Relaxed structures from a DFT study of an ordered monolayer of the alkyne C14H26 (Si-H* + R-C≡CH → Si-CH=CHR*, R = dodecyl) on Si(111), with one H on each top Si atom

They can include metastable forms, forms that only their symmetry keeps from distorting, and reference structures, such as a clean host or a free molecule. Many lattices were held, and may come from another functional. Learned potentials proposed many of the starting structures, and made any amorphous part.

A slab (28 C, 62 H and 30 Si atoms), relaxed in rev-vdW-DF2 with the first 15 atoms held:
120
Lattice="-7.6874 6.6574 0 -5.7655 -3.3287 0 0 0 48" pbc="T T F"
H -3.844 -2.219 1
H -9.609 1.11 1
H -5.766 1.11 1
H -1.922 1.11 1
H -7.687 4.438 1
Si -3.844 -2.219 2.496
Si -9.609 1.11 2.496
Si -5.766 1.11 2.496
Si -1.922 1.11 2.496
Si -7.687 4.438 2.496
Si -7.687 0 3.28
Si -3.844 0 3.28
Si 0 0 3.28
Si -9.609 3.329 3.28
Si -5.766 3.329 3.28
Si -5.764 -3.328 5.643
Si -7.686 -0.003 5.632
Si -3.846 -0.003 5.638
Si -9.612 3.33 5.635
Si -5.762 3.328 5.633
Si -5.768 -1.107 6.445
Si -1.923 -1.109 6.434
Si -11.527 2.215 6.437
Si -7.687 2.219 6.409
Si -3.84 2.217 6.423
Si -5.786 -1.11 8.811
Si -1.933 -1.115 8.794
Si -11.538 2.198 8.798
Si -7.708 2.193 8.755
Si -3.865 2.209 8.777
Si -11.544 4.425 9.547
Si -7.701 4.413 9.541
Si -9.62 1.087 9.581
Si -5.788 1.114 9.579
Si -1.945 1.102 9.573
H -1.945 1.092 11.084
H -11.534 4.43 11.056
H -7.686 4.426 11.05
C -9.394 1.154 11.438
C -5.775 1.308 11.442
H -8.472 0.674 11.808
H -6.205 2.252 11.819
H -4.753 -0.456 12.032
H -11.024 2.391 11.997
C -10.107 1.877 12.32
C -5.217 0.488 12.35
H -8.472 3.816 12.96
H -3.388 2.09 13.386
C -9.647 2.169 13.718
H -9.988 4.325 13.708
C -5.103 0.838 13.804
C -9.139 3.622 13.82
H -8.822 1.482 13.981
H -5.846 1.625 14.037
H -2.965 0.548 14.151
C -3.704 1.373 14.167
H -7.226 5.539 14.247
H -5.338 -0.035 14.442
H -10.458 2.008 14.455
H -7.72 -0.084 15.01
C -8.374 3.919 15.108
H -8.668 6.068 15.123
H -7.53 3.206 15.195
C -7.827 5.347 15.159
C -3.701 2.078 15.523
H -4.473 2.873 15.497
H -11.613 3.949 15.569
C -8.126 -0.618 15.89
H -9.019 3.734 15.989
H -7.39 -1.411 16.127
H -4.014 1.377 16.319
H -6.122 4.912 16.418
C -6.974 5.621 16.398
H -5.37 -2.225 16.463
H -6.529 1.567 16.527
C -12.207 3.723 16.477
H -8.998 1.123 16.816
H -2.578 -0.98 16.935
C -8.237 0.355 17.064
H -7.567 5.402 17.308
C -6.927 1.053 17.421
H -6.169 0.294 17.698
H -10.495 3.284 17.726
C -11.358 3.979 17.722
C -3.167 -1.24 17.837
H -4.033 -0.549 17.84
H -8.623 -0.179 17.952
H -5.37 3.284 18.049
H -1.251 0.724 18.325
H -7.837 2.819 18.267
C -7.081 2.061 18.558
H -11.95 3.726 18.624
C -5.782 2.77 18.938
C -2.323 -0.998 19.088
H -9.14 4.974 19.078
C -1.83 0.442 19.227
H -5.026 2.016 19.233
H -2.701 1.127 19.255
H -7.492 1.549 19.448
H -10.034 1.703 19.567
H -5.637 -0.93 19.724
H -6.729 4.523 19.772
H -2.912 -1.271 19.985
C -5.962 3.781 20.07
H -0.109 -0.03 20.441
C -0.969 0.665 20.471
C -10.445 1.188 20.456
C -6.229 -1.227 20.606
H -7.069 -0.518 20.694
H -9.677 0.451 20.763
H -6.37 3.265 20.961
H -8.933 3.47 21.118
H -11.402 2.949 21.26
H -1.55 0.388 21.37
H -5.591 -1.103 21.496
C -10.647 2.206 21.58
C -9.36 2.927 21.975
H -8.598 2.213 22.33
H -11.079 1.694 22.46
H -9.534 3.658 22.781
